Relaxed structures from a DFT study of Se on O's site in InGaZnO4 (P2/m)

They can include metastable forms and reference structures, such as a clean host or a free molecule. Learned potentials proposed many of the starting structures, and made any amorphous part.

A periodic cell (Ga24In24O95SeZn24), relaxed in HSE06:
168
Lattice="-6.6269 -7.6318 8.5523 -6.6422 7.5823 -8.6074 -3.3892 -9.5682 -8.6349" pbc="T T T"
O -9.959 -1.939 -14.965
Ga -8.343 -2.915 -14.741
O -13.333 -5.797 -12.833
O -6.718 -5.765 -12.806
O -8.35 -2.923 -12.819
O -10.007 -0.074 -12.824
O -9.994 -5.784 -12.701
O -11.65 -2.921 -12.71
O -8.297 2.789 -12.622
In -11.667 -4.837 -11.711
In -8.355 -4.823 -11.691
In -10.001 -1.975 -11.709
In -6.684 -1.961 -11.677
In -8.353 0.868 -11.693
O -11.694 -6.751 -10.706
O -6.715 -3.876 -10.677
O -8.359 -1.031 -10.695
O -8.364 -6.717 -10.558
O -9.995 -3.879 -10.613
O -6.674 1.758 -10.474
Zn -13.306 -3.97 -8.78
Zn -11.661 -6.743 -8.718
Zn -5.046 -6.697 -8.687
Ga -10.007 -3.874 -8.668
Zn -6.687 -3.852 -8.691
Ga -11.599 -0.986 -8.718
Zn -8.333 -1.014 -8.704
Ga -13.325 -9.595 -8.572
Zn -3.401 -9.546 -8.58
Ga -8.374 -6.719 -8.614
Ga -5.034 -1.011 -8.603
Ga -6.751 -9.571 -8.542
O -10.025 -2.01 -8.521
Ga -6.685 1.809 -8.525
Ga -8.354 4.685 -8.508
O -13.388 -7.708 -8.414
O -6.762 -7.683 -8.38
O -11.569 -4.817 -8.4
O -8.405 -4.837 -8.417
O -6.727 3.7 -8.389
O -9.96 -7.665 -8.322
O -4.98 -4.762 -8.286
O -6.635 -1.916 -8.295
O -8.303 0.909 -8.266
O -11.646 -1.022 -6.669
O -13.251 -3.896 -6.576
O -13.369 -9.616 -6.485
O -6.754 -9.592 -6.453
O -15.018 -6.738 -6.475
O -8.404 -6.72 -6.461
O -10.07 -3.859 -6.453
O -9.954 -9.542 -6.356
O -11.593 -6.678 -6.374
O -3.382 -3.847 -6.421
O -5.046 -1.035 -6.421
O -6.707 1.814 -6.427
O -8.35 4.684 -6.433
O -4.97 -6.647 -6.322
O -6.618 -3.812 -6.338
O -8.282 -0.987 -6.317
O -9.932 1.857 -6.297
O -4.925 4.764 -6.326
Ga -8.356 -10.535 -6.153
Ga -9.99 -7.66 -6.168
Zn -11.657 -10.553 -6.097
Zn -5.044 -10.517 -6.067
Zn -13.316 -7.661 -6.106
Zn -6.691 -7.634 -6.079
Ga -3.352 -7.614 -6.149
Ga -11.646 -4.805 -6.138
Zn -8.353 -4.779 -6.082
Ga -4.992 -4.766 -6.143
Ga -6.657 -1.938 -6.133
Ga -8.319 0.893 -6.119
Zn -10.018 -1.94 -6.008
Zn -3.331 -1.921 -5.987
Zn -4.982 0.9 -6.034
Zn -6.641 3.756 -6.032
Se -13.278 -1.953 -4.326
O -8.352 -10.532 -4.222
O -9.995 -7.679 -4.232
O -11.662 -4.846 -4.199
O -5.004 -4.772 -4.2
O -6.659 -1.941 -4.186
O -8.295 0.907 -4.178
O -9.997 -13.404 -4.11
O -11.646 -10.53 -4.119
O -13.288 -7.679 -4.125
O -6.662 -7.642 -4.102
O -8.319 -4.773 -4.095
O -9.938 -1.913 -4.025
O -3.339 -1.885 -4.003
O -11.571 0.91 -4.025
O -4.974 0.94 -4.047
In -11.668 -12.449 -3.127
In -8.358 -12.443 -3.115
In -10.003 -9.585 -3.114
In -6.686 -9.561 -3.107
In -11.637 -6.748 -3.124
In -8.336 -6.698 -3.113
In -5.014 -6.683 -3.112
In -9.99 -3.855 -3.088
In -6.665 -3.841 -3.082
In -3.343 -3.831 -3.062
In -8.283 -0.994 -3.062
In -5.019 -0.982 -3.052
In -9.939 1.887 -3.081
In -3.338 1.913 -3.055
In -6.636 1.876 -3.05
In -13.301 -3.993 -2.847
In -11.518 -0.94 -2.814
In -1.782 -0.909 -2.785
O -11.708 -14.355 -2.113
O -6.707 -11.49 -2.134
O -8.365 -8.62 -2.132
O -10.014 -5.782 -2.104
O -3.37 -5.759 -2.078
O -8.345 -14.339 -1.98
O -10.01 -11.49 -2.012
O -11.655 -8.631 -1.997
O -4.997 -8.589 -2.025
O -6.667 -5.737 -2.003
O -11.596 -2.962 -1.969
O -5.027 -2.903 -2.048
O -6.664 -0.04 -2.044
O -8.303 -2.899 -1.936
O -9.877 0.005 -1.882
O -3.407 0.034 -1.854
O -1.743 -2.909 -1.82
Zn -8.401 -8.553 -0.17
Ga -10.011 -11.484 -0.067
Zn -9.982 -5.757 -0.124
Ga -6.67 -5.751 -0.062
Zn -3.348 -5.74 -0.095
Zn -4.996 -2.893 -0.071
Zn -6.635 -0.033 -0.061
Ga -8.363 -14.327 -0.043
Zn -11.612 -2.925 -0.003
Ga -8.307 -2.911 -0.002
O -8.42 -12.457 0.111
O -10.068 -9.618 0.103
O -6.613 -9.52 0.081
O -5.065 -6.695 0.101
O -11.681 -6.768 0.191
O -8.268 -6.629 0.22
O -6.702 -3.887 0.213
O -8.339 -1.031 0.229
O -1.749 -0.994 0.224
O -9.966 -15.225 0.3
O -9.892 -3.842 0.334
O -11.545 -0.958 0.284
O -3.316 -3.829 0.378
O -4.945 -0.963 0.351
Ga -6.658 -9.55 1.971
O -8.312 -8.55 2.038
O -6.687 -5.819 2.173
O -8.324 -2.922 2.173
O -9.897 -5.735 2.266
O -4.929 -2.848 2.302
Ga -9.922 -3.85 2.44
Ga -8.295 -6.707 2.481
Zn -6.63 -3.872 2.535
Ga -3.326 -3.837 2.475
Zn -8.307 -12.391 2.556
Zn -4.996 -6.736 2.599
O -8.334 -6.693 4.426
In -6.636 -5.742 5.527
O -6.665 -7.58 6.644

A periodic cell (Ga24In24O95SeZn24, charge +2), relaxed in HSE06:
168
Lattice="-6.6269 -7.6318 8.5523 -6.6422 7.5823 -8.6074 -3.3892 -9.5682 -8.6349" pbc="T T T"
O -9.956 -1.928 -14.91
O -10.116 -5.852 -12.777
O -13.379 -5.829 -12.847
O -6.672 -5.775 -12.778
O -8.317 -2.873 -12.782
O -11.694 -2.909 -12.745
O -8.314 2.835 -12.656
In -8.465 -4.873 -12.04
In -11.742 -4.851 -11.758
In -10.046 -1.946 -11.77
In -8.346 0.922 -11.682
In -6.728 -1.867 -11.568
O -8.416 -6.853 -10.675
O -11.72 -6.77 -10.722
O -10.119 -3.856 -10.705
O -8.429 -1.002 -10.697
O -7.187 -4.172 -10.479
Se -7.949 -4.603 -8.899
Ga -8.341 -6.989 -8.775
Ga -10.197 -3.724 -8.806
Zn -11.677 -6.74 -8.746
Zn -5.032 -6.715 -8.668
O -6.543 -1.772 -8.72
Zn -8.337 -0.997 -8.695
Zn -9.979 1.834 -8.663
Ga -13.371 -9.608 -8.62
Ga -15 -6.758 -8.642
Ga -6.667 1.841 -8.607
Ga -8.319 4.689 -8.57
O -4.816 -4.782 -8.468
O -6.711 -7.782 -8.427
O -13.391 -7.729 -8.441
O -11.63 -4.779 -8.366
O -10.101 -1.916 -8.445
O -6.691 3.725 -8.351
O -9.975 -7.704 -8.319
O -8.266 0.923 -8.29
Zn -6.071 -3.459 -8.148
O -8.377 -6.636 -6.585
O -9.929 -3.927 -6.573
O -13.364 -9.603 -6.475
O -6.764 -9.581 -6.458
O -15.021 -6.747 -6.496
O -5.093 -1.068 -6.451
O -11.586 -6.668 -6.408
O -4.969 -6.613 -6.355
O -3.399 -3.867 -6.396
O -13.209 -3.835 -6.37
O -11.676 -1.052 -6.441
O -8.198 -1.023 -6.383
O -6.693 1.796 -6.438
O -8.366 4.689 -6.442
O -9.997 -9.547 -6.311
O -9.905 1.862 -6.344
Ga -14.967 -10.522 -6.196
Ga -8.36 -10.521 -6.178
Ga -9.969 -7.632 -6.212
Ga -11.586 -4.791 -6.212
O -6.5 -3.744 -6.221
Zn -5.045 -10.513 -6.106
Zn -13.309 -7.659 -6.108
Zn -6.697 -7.633 -6.087
Ga -3.351 -7.626 -6.15
Zn -9.965 -1.978 -6.086
Ga -8.295 0.89 -6.149
Zn -4.98 0.894 -6.062
Zn -6.663 3.745 -6.137
O -4.928 4.777 -6.134
Zn -11.707 -10.536 -6.006
Zn -3.352 -1.932 -6.002
Zn -8.284 -4.787 -5.921
Ga -4.904 -4.805 -5.905
Ga -6.63 -1.864 -5.839
O -9.95 -7.634 -4.28
O -11.597 -4.782 -4.264
O -8.377 -10.534 -4.248
O -3.386 -7.606 -4.209
O -13.299 -1.972 -4.214
O -8.337 0.848 -4.202
O -10.01 -13.408 -4.101
O -13.293 -7.644 -4.118
O -6.665 -7.608 -4.106
O -5.011 -4.787 -4.054
O -9.93 -1.948 -4.095
O -11.609 0.909 -4.08
O -4.977 0.86 -4.08
O -11.808 -10.602 -3.953
O -8.254 -4.764 -4.016
O -6.674 -1.951 -4.013
O -3.337 -1.933 -4.015
In -9.995 -9.567 -3.175
In -11.622 -6.676 -3.184
In -11.652 -12.516 -3.054
In -8.357 -12.445 -3.134
In -6.703 -9.556 -3.136
In -8.325 -6.713 -3.06
In -13.285 -3.871 -3.119
In -9.972 -3.844 -3.075
In -11.634 -1.011 -3.118
In -9.977 1.849 -3.068
In -6.684 1.813 -3.12
In -3.333 1.844 -3.092
In -5.021 -6.71 -3.017
In -3.32 -3.824 -2.971
In -8.352 -0.994 -2.969
In -4.975 -0.982 -2.956
In -1.67 -0.984 -3.037
In -6.661 -3.853 -2.884
O -11.724 -14.396 -2.108
O -6.735 -11.473 -2.128
O -8.362 -8.636 -2.112
O -11.55 -8.546 -2.09
O -10 -5.757 -2.099
O -11.653 -2.919 -2.102
O -8.371 -14.336 -1.975
O -9.976 -11.456 -2.045
O -5.048 -8.608 -1.977
O -13.273 -5.769 -1.992
O -3.356 -5.763 -2.035
O -4.998 -2.897 -1.974
O -6.685 -0.044 -2.025
O -6.678 -5.778 -1.9
O -8.355 -2.905 -1.888
O -1.648 -2.878 -1.897
O -10.004 -0.048 -1.931
O -3.311 -0.04 -1.904
Ga -11.564 -8.527 -0.16
Ga -9.892 -11.466 -0.119
Zn -6.688 -11.438 -0.148
Zn -8.324 -8.6 -0.124
Zn -9.956 -5.719 -0.119
Zn -11.634 -2.899 -0.146
Zn -6.68 -0.077 -0.052
Ga -5.069 -8.558 -0.034
Ga -6.692 -5.755 0.044
Zn -4.999 -2.897 0.006
Ga -3.308 -0.081 0.035
O -10.037 -9.598 0.146
Ga -8.343 -2.89 0.052
O -8.347 -12.45 0.165
O -11.648 -6.706 0.179
O -5.072 -6.709 0.203
O -6.739 -3.874 0.203
O -8.386 -1.019 0.196
O -9.957 -15.272 0.278
O -6.632 -9.516 0.285
O -8.296 -6.68 0.307
O -3.278 -3.815 0.324
O -11.569 -0.994 0.344
O -1.696 -1.013 0.25
O -4.948 -0.939 0.342
O -9.956 -3.804 0.358
O -6.7 -5.777 2.153
O -8.337 -2.886 2.177
O -8.265 -8.585 2.258
O -9.898 -5.717 2.295
O -4.928 -2.848 2.259
Ga -6.641 -9.542 2.45
Ga -9.931 -3.837 2.445
Zn -8.288 -12.397 2.515
Ga -8.298 -6.706 2.462
Zn -4.984 -6.696 2.547
Ga -3.312 -3.833 2.456
Zn -6.641 -3.841 2.558
O -8.293 -6.716 4.404
In -6.634 -5.756 5.54
O -6.653 -7.668 6.529
Zn -6.621 -7.638 8.504

A periodic cell (Ga24In24O95SeZn24, charge +4), relaxed in HSE06:
168
Lattice="-6.6269 -7.6318 8.5523 -6.6422 7.5823 -8.6074 -3.3892 -9.5682 -8.6349" pbc="T T T"
O -9.89 -1.978 -14.988
Ga -8.396 -2.956 -14.42
O -6.728 -5.721 -12.799
O -9.966 -0.111 -12.801
O -9.987 -5.742 -12.667
O -11.61 -2.891 -12.694
O -8.328 2.761 -12.651
O -8.359 -2.928 -12.611
In -11.658 -4.785 -11.668
In -10.012 -1.961 -11.603
In -8.351 0.874 -11.622
In -8.363 -4.855 -11.543
In -6.678 -1.941 -11.465
O -11.763 -6.766 -10.777
O -8.366 -6.771 -10.553
O -6.718 -3.889 -10.589
O -8.399 -1.006 -10.576
O -10.037 -3.856 -10.504
O -6.687 1.815 -10.49
Zn -11.671 -6.745 -8.774
Zn -5.041 -6.706 -8.709
Ga -6.758 -9.579 -8.635
Ga -8.381 -6.755 -8.598
Ga -10.033 -3.916 -8.578
Zn -6.686 -3.883 -8.609
Zn -8.321 -0.976 -8.617
Ga -6.68 1.858 -8.556
Ga -8.328 4.688 -8.586
O -13.377 -7.758 -8.5
Ga -4.998 -0.981 -8.532
Zn -3.585 -9.494 -8.392
O -9.996 -7.666 -8.362
O -6.745 -7.706 -8.416
O -8.415 -4.875 -8.438
O -6.69 3.746 -8.413
O -11.639 -4.838 -8.327
O -4.959 -4.798 -8.281
O -10.106 -1.972 -8.344
O -6.616 -1.916 -8.284
Ga -13.258 -9.544 -8.166
O -8.316 0.977 -8.218
O -6.753 -9.615 -6.476
O -14.977 -6.788 -6.49
O -8.413 -6.781 -6.483
O -10.036 -3.95 -6.494
O -5.021 -0.996 -6.452
O -8.323 4.712 -6.486
O -10.011 -9.564 -6.402
O -11.624 -6.741 -6.364
O -13.26 -3.869 -6.398
O -3.381 -3.879 -6.443
O -6.612 -3.846 -6.374
O -6.713 1.874 -6.376
O -4.926 4.873 -6.39
O -13.444 -9.67 -6.345
O -4.941 -6.698 -6.312
O -8.209 -0.947 -6.33
Ga -8.371 -10.505 -6.181
Ga -11.652 -4.855 -6.175
Ga -4.985 -4.807 -6.166
Zn -9.874 -2.014 -6.24
Ga -6.598 -1.959 -6.184
Ga -10.009 -7.686 -6.141
Zn -6.682 -7.669 -6.108
Ga -3.314 -7.611 -6.109
Zn -8.318 -4.851 -6.061
Ga -8.305 0.936 -6.144
O -9.93 1.92 -6.127
Zn -5.083 -10.54 -6.029
Zn -3.342 -1.944 -6.049
O -11.699 -1.107 -6.042
Zn -4.982 0.946 -6.045
Zn -6.627 3.81 -6.02
Zn -11.612 -10.571 -5.902
Zn -13.321 -7.61 -5.932
O -6.701 -13.182 -4.292
O -10.024 -13.264 -4.164
O -8.385 -10.479 -4.238
O -10.001 -7.689 -4.203
O -11.65 -4.856 -4.24
O -4.994 -4.802 -4.22
O -9.716 -2.085 -4.194
O -6.54 -2.008 -4.248
O -6.658 -7.653 -4.122
O -8.257 -4.843 -4.081
O -3.331 -1.942 -4.069
O -8.383 0.839 -4.138
O -4.966 0.939 -4.059
O -11.676 -10.48 -4.001
O -13.296 -7.715 -4.012
O -11.608 0.877 -3.971
In -11.616 -1.403 -3.911
In -9.952 2.087 -3.385
In -6.696 -9.558 -3.156
In -5.007 -6.699 -3.179
In -8.134 -1.101 -3.24
In -11.69 -12.408 -3.062
In -8.373 -12.336 -3.097
In -11.636 -6.732 -3.07
In -8.311 -6.743 -3.087
In -13.337 -3.963 -3.066
In -9.925 -3.952 -3.082
In -6.616 -3.893 -3.071
In -3.351 -3.852 -3.076
In -4.955 -0.987 -3.062
In -6.639 1.878 -3.062
In -3.329 1.901 -3.076
In -9.996 -9.548 -3.028
In -1.729 -1.007 -3.049
O -11.643 -2.993 -2.247
O -11.696 -14.356 -2.146
O -8.339 -14.268 -2.08
O -6.698 -11.425 -2.09
O -8.315 -8.631 -2.066
O -9.977 -5.818 -2.066
O -3.406 -5.776 -2.075
O -5.005 -2.91 -2.055
O -6.677 -0.067 -2.117
O -10.009 -11.463 -1.962
O -5.029 -8.575 -2.013
O -8.281 -2.893 -1.988
O -11.625 -8.595 -1.912
O -6.616 -5.785 -1.948
O -1.687 -2.875 -1.913
O -3.294 -0.008 -1.946
Se -11.465 -0.032 -1.808
Zn -11.619 -2.994 -0.266
Ga -5.016 -8.594 -0.17
O -11.464 -0.864 -0.182
Ga -8.339 -14.325 -0.115
Zn -6.676 -11.469 -0.112
Zn -8.327 -8.59 -0.094
Zn -9.967 -5.758 -0.082
Zn -3.363 -5.742 -0.135
Zn -5.003 -2.871 -0.079
Zn -6.655 -0.013 -0.123
Ga -9.994 -11.488 -0.02
Ga -6.667 -5.749 -0.037
Ga -8.338 -2.881 -0.049
O -8.44 -0.961 -0.024
O -8.379 -12.472 0.136
O -10.016 -9.606 0.172
O -11.691 -6.717 0.223
O -6.733 -3.876 0.2
O -1.766 -1.002 0.183
O -9.935 -15.221 0.269
O -6.554 -9.485 0.349
O -5.054 -6.774 0.308
O -8.248 -6.652 0.322
O -9.936 -3.802 0.254
O -3.291 -3.837 0.342
O -4.963 -0.922 0.277
O -8.373 -2.822 2.077
O -8.279 -8.549 2.217
O -6.682 -5.742 2.238
O -4.939 -2.803 2.208
Ga -6.725 -9.584 2.338
O -9.879 -5.667 2.281
Ga -8.285 -6.672 2.443
Ga -9.948 -3.785 2.449
Ga -3.317 -3.754 2.398
Zn -8.322 -12.434 2.518
Zn -4.994 -6.676 2.472
Zn -6.657 -3.78 2.475
O -6.872 -9.664 4.354
O -8.25 -6.737 4.43
In -6.673 -5.588 5.385
O -6.575 -7.494 6.702

A periodic cell (Ga24In24O95SeZn24, charge +5, net moment 1 μB), relaxed in HSE06:
168
Lattice="-6.6269 -7.6318 8.5523 -6.6422 7.5823 -8.6074 -3.3892 -9.5682 -8.6349" pbc="T T T"
O -9.894 -1.985 -14.959
Ga -8.387 -2.948 -14.401
O -6.722 -5.722 -12.784
O -9.936 -0.11 -12.803
O -9.977 -5.726 -12.666
O -11.612 -2.878 -12.671
O -8.35 -2.92 -12.594
O -8.323 2.761 -12.644
In -11.653 -4.775 -11.659
In -10.007 -1.952 -11.586
In -8.343 0.888 -11.595
In -8.356 -4.847 -11.534
In -6.672 -1.934 -11.44
O -11.756 -6.759 -10.79
O -6.714 -3.892 -10.572
O -8.396 -0.994 -10.561
O -8.366 -6.761 -10.536
O -10.032 -3.848 -10.496
O -6.675 1.856 -10.472
Zn -11.675 -6.74 -8.791
Zn -5.026 -6.721 -8.764
Ga -6.78 -9.585 -8.623
O -13.38 -7.804 -8.596
Ga -8.385 -6.749 -8.583
Ga -10.042 -3.906 -8.574
Zn -6.684 -3.881 -8.598
Zn -8.322 -0.966 -8.605
Ga -8.335 4.685 -8.578
Ga -4.993 -0.97 -8.524
Ga -6.67 1.873 -8.532
O -6.74 -7.703 -8.423
O -8.423 -4.866 -8.412
O -6.684 3.769 -8.419
Zn -3.642 -9.505 -8.33
O -10.008 -7.66 -8.344
O -11.639 -4.841 -8.326
O -4.955 -4.819 -8.291
O -10.117 -1.955 -8.345
O -6.612 -1.908 -8.285
O -8.325 0.999 -8.212
Ga -13.193 -9.545 -8.106
O -6.755 -9.623 -6.485
O -14.957 -6.803 -6.524
O -8.415 -6.782 -6.479
O -10.053 -3.929 -6.486
O -3.365 -3.89 -6.469
O -5.022 -0.984 -6.452
O -8.325 4.713 -6.482
O -10.015 -9.562 -6.387
O -13.269 -3.872 -6.404
O -6.603 -3.84 -6.378
O -6.708 1.888 -6.392
O -4.911 4.887 -6.398
O -13.424 -9.654 -6.303
O -11.64 -6.725 -6.35
O -4.925 -6.708 -6.299
O -8.214 -0.94 -6.345
Ga -8.376 -10.502 -6.161
Ga -11.658 -4.842 -6.159
Ga -4.978 -4.816 -6.198
Zn -9.872 -2.001 -6.241
Ga -6.598 -1.949 -6.197
Ga -10.02 -7.68 -6.147
Zn -6.675 -7.672 -6.132
Ga -3.3 -7.615 -6.108
Zn -8.326 -4.84 -6.09
Zn -3.352 -1.95 -6.061
O -11.717 -1.097 -6.084
Ga -8.3 0.943 -6.147
O -9.947 1.917 -6.073
Zn -5.099 -10.546 -5.993
Zn -4.975 0.955 -6.035
Zn -6.622 3.823 -6.011
Zn -11.59 -10.589 -5.859
Zn -13.319 -7.598 -5.879
O -6.705 -13.169 -4.287
O -4.987 -4.799 -4.252
O -6.555 -1.986 -4.26
O -10.01 -13.182 -4.157
O -8.381 -10.469 -4.22
O -10.021 -7.675 -4.204
O -11.651 -4.803 -4.202
O -9.732 -2.035 -4.17
O -8.35 0.847 -4.151
O -6.666 -7.663 -4.147
O -8.288 -4.811 -4.11
O -3.369 -1.967 -4.081
O -4.966 0.946 -4.053
O -11.675 -10.475 -3.97
O -13.288 -7.694 -3.974
In -11.648 -1.387 -3.968
O -11.556 0.747 -3.857
In -9.921 2.087 -3.43
In -4.998 -6.71 -3.25
In -8.333 -6.731 -3.158
In -8.133 -1.083 -3.22
In -8.368 -12.341 -3.066
In -6.704 -9.547 -3.136
In -13.338 -3.931 -3.051
In -9.926 -3.908 -3.056
In -6.62 -3.875 -3.15
In -3.368 -3.865 -3.083
In -4.973 -0.987 -3.058
In -6.628 1.891 -3.063
In -11.68 -12.408 -3.029
In -9.992 -9.538 -3.012
In -11.629 -6.709 -3.036
In -1.788 -1.043 -3.049
In -3.334 1.893 -3.038
O -11.639 -14.394 -2.197
O -11.645 -2.811 -2.24
O -8.344 -14.372 -2.119
O -6.699 -11.425 -2.082
O -8.319 -8.584 -2.058
O -9.96 -5.784 -2.053
O -6.622 -5.776 -2.052
O -3.43 -5.784 -2.085
O -5.029 -2.925 -2.056
O -6.68 -0.053 -2.109
O -5.032 -8.547 -2.012
O -8.259 -2.897 -1.983
O -9.998 -11.452 -1.943
O -11.617 -8.579 -1.899
O -1.702 -2.885 -1.911
O -3.33 -0.028 -1.929
Se -11.501 0.039 -1.697
Ga -5.03 -8.587 -0.17
Ga -6.657 -5.739 -0.214
Zn -3.364 -5.735 -0.157
Zn -11.618 -2.971 -0.225
Ga -8.346 -14.342 -0.122
Zn -6.676 -11.478 -0.106
Zn -8.332 -8.562 -0.086
Zn -9.942 -5.752 -0.059
Zn -5.003 -2.873 -0.081
O -11.46 -0.787 -0.115
Zn -6.65 -0.007 -0.117
Ga -9.987 -11.489 -0.013
Ga -8.327 -2.893 -0.042
O -8.421 -0.976 -0.025
O -8.376 -12.497 0.096
O -10.011 -9.599 0.179
O -11.675 -6.703 0.224
O -6.726 -3.931 0.249
O -9.936 -3.791 0.23
O -1.788 -1.014 0.169
O -9.937 -15.249 0.26
O -6.567 -9.484 0.335
O -5.102 -6.737 0.314
O -4.981 -0.931 0.286
O -8.167 -6.603 0.389
O -3.295 -3.847 0.353
O -8.372 -2.823 2.073
O -8.292 -8.543 2.201
O -4.939 -2.798 2.205
Ga -6.748 -9.587 2.315
O -9.866 -5.658 2.271
Zn -4.998 -6.675 2.407
Ga -3.323 -3.747 2.403
Zn -8.319 -12.449 2.531
Ga -8.281 -6.675 2.471
Ga -9.941 -3.781 2.478
Zn -6.649 -3.773 2.469
O -6.671 -5.748 2.687
O -6.9 -9.661 4.339
O -8.327 -6.81 4.469
In -6.687 -5.594 5.144
O -6.531 -7.597 6.725

A periodic cell (Ga24In24O95SeZn24, charge +6), relaxed in HSE06:
168
Lattice="-6.6269 -7.6318 8.5523 -6.6422 7.5823 -8.6074 -3.3892 -9.5682 -8.6349" pbc="T T T"
O -9.948 -1.983 -14.95
Ga -8.407 -2.971 -14.643
O -9.973 -0.051 -12.867
O -8.328 -2.896 -12.757
O -6.648 -5.759 -12.747
O -8.33 2.752 -12.677
O -9.994 -5.721 -12.635
In -11.707 -4.716 -11.81
In -10.008 -1.934 -11.832
In -8.306 -4.779 -11.729
In -6.689 -1.966 -11.583
In -8.367 0.881 -11.648
O -11.844 -6.583 -10.705
O -10.028 -3.801 -10.663
O -8.419 -1.035 -10.665
O -8.198 -6.635 -10.606
O -6.711 -3.874 -10.621
O -6.714 1.847 -10.493
O -9.981 -7.708 -8.99
Ga -10.008 -3.854 -8.838
Zn -8.307 -0.959 -8.75
Ga -6.763 -9.555 -8.668
Ga -14.959 -6.791 -8.663
Zn -11.691 -6.726 -8.686
Zn -13.28 -3.875 -8.657
Zn -6.681 -3.928 -8.665
O -13.352 -7.854 -8.615
Zn -5.004 -6.752 -8.647
Ga -8.395 -6.74 -8.643
Ga -6.651 1.912 -8.586
Zn -10.091 -9.596 -8.546
Ga -5 -0.996 -8.523
O -6.657 3.806 -8.511
O -6.782 -7.682 -8.401
O -8.502 -4.831 -8.352
O -4.948 -4.806 -8.278
O -10.069 -2.003 -8.314
O -8.313 0.969 -8.288
Ga -13.383 -9.606 -8.155
O -11.485 -4.756 -8.198
O -6.661 -1.929 -8.249
O -6.907 -9.662 -6.612
O -14.952 -6.824 -6.555
O -8.547 -6.821 -6.573
O -9.969 -9.527 -6.455
O -11.567 -6.776 -6.469
O -5.028 -1.01 -6.45
O -6.673 1.915 -6.518
O -8.325 4.712 -6.498
O -4.959 -6.755 -6.386
O -6.633 -3.955 -6.432
O -13.251 -3.879 -6.43
O -3.383 -3.878 -6.432
O -10.036 2.019 -6.42
O -13.383 -9.634 -6.298
Ga -6.551 -2.095 -6.294
Zn -9.931 -1.928 -6.283
Ga -8.384 1.162 -6.347
Zn -5.08 -10.484 -6.192
Ga -3.316 -7.682 -6.206
Ga -4.971 -4.869 -6.199
Ga -11.647 -4.832 -6.168
O -8.212 -0.876 -6.184
O -4.937 4.761 -6.194
Zn -6.733 -7.689 -6.145
Zn -8.367 -4.865 -6.112
Zn -5.048 0.908 -6.098
Zn -3.328 -1.944 -5.972
Zn -6.652 3.811 -5.982
Zn -11.65 -10.596 -5.895
Ga -8.403 -10.499 -5.943
Ga -10.032 -7.696 -5.917
Zn -13.302 -7.629 -5.927
O -10.067 -3.813 -5.814
O -11.632 -1.103 -5.834
O -8.342 1.373 -4.394
O -6.773 -13.155 -4.328
O -4.983 -4.848 -4.266
O -6.463 -2.166 -4.34
O -5.064 -10.419 -4.194
O -11.83 -5.006 -4.24
In -7.534 -0.468 -4.189
O -9.938 -13.351 -4.051
O -8.405 -10.469 -4.11
O -10.009 -7.707 -4.084
O -6.716 -7.644 -4.149
O -8.247 -4.837 -4.07
O -11.591 -10.501 -3.993
O -13.285 -7.705 -4.018
O -3.334 -1.91 -3.998
O -11.487 0.961 -4.034
O -5.631 0.594 -3.735
O -9.512 -1.478 -3.609
In -11.794 -1.063 -3.559
In -10.082 -4.034 -3.474
In -9.958 2.136 -3.288
In -5.011 -6.709 -3.197
In -6.597 -3.935 -3.159
In -6.695 -9.527 -3.095
In -13.352 -3.925 -3.066
In -3.332 -3.878 -3.106
In -11.617 -12.431 -3.022
In -8.352 -12.372 -2.966
In -11.694 -6.763 -2.958
In -8.304 -6.725 -2.982
In -1.659 -0.973 -3.046
In -3.187 1.964 -3.021
In -10 -9.562 -2.865
In -4.834 -1.074 -2.737
In -6.654 2.131 -2.714
O -11.488 -2.869 -2.368
O -11.598 -14.348 -2.067
O -4.986 -8.595 -2.057
O -3.418 -5.782 -2.075
O -10.019 -5.729 -2.133
O -5.055 -3.037 -2.071
O -7.753 -0.36 -2.081
O -8.291 -14.32 -1.995
O -6.662 -11.406 -2.04
O -8.299 -8.609 -1.979
O -3.205 0.117 -1.998
O -9.986 -11.479 -1.898
O -11.684 -8.637 -1.885
O -6.629 -5.783 -1.933
O -1.7 -2.88 -1.937
Se -9.124 -1.348 -1.911
O -8.449 -2.896 -1.758
O -5.026 -0.868 -0.388
Zn -11.58 -2.91 -0.269
Ga -4.992 -8.593 -0.223
Zn -9.993 -5.755 -0.168
Zn -13.229 -0.092 -0.194
Zn -3.416 -5.667 -0.128
Zn -5.045 -2.858 -0.074
Ga -9.968 -11.501 0.04
Zn -8.305 -8.6 0.016
Ga -6.674 -5.791 0.017
Ga -1.668 -2.84 -0.014
O -9.904 -15.323 0.227
O -8.346 -12.488 0.151
O -10.023 -9.61 0.168
O -11.68 -6.734 0.168
O -6.716 -3.914 0.208
O -1.739 -0.941 0.177
O -5.061 -6.813 0.288
O -8.316 -6.629 0.344
O -3.306 -3.725 0.289
Ga -8.323 -3.037 0.327
O -8.424 -1.09 0.269
O -11.514 -1.015 0.262
O -6.482 -9.469 0.406
O -9.977 -3.871 0.413
O -5.005 -2.699 2.134
O -8.247 -8.573 2.229
O -6.694 -5.772 2.174
O -8.347 -2.949 2.256
Ga -6.647 -9.585 2.424
Ga -3.357 -3.676 2.357
Zn -8.31 -12.458 2.505
Ga -8.306 -6.689 2.482
Zn -4.997 -6.684 2.517
O -9.982 -5.776 2.485
Ga -10.001 -3.886 2.529
Zn -6.587 -3.867 2.646
O -6.838 -9.706 4.352
O -8.234 -6.681 4.413
In -6.569 -5.725 5.575
O -6.544 -7.726 6.423
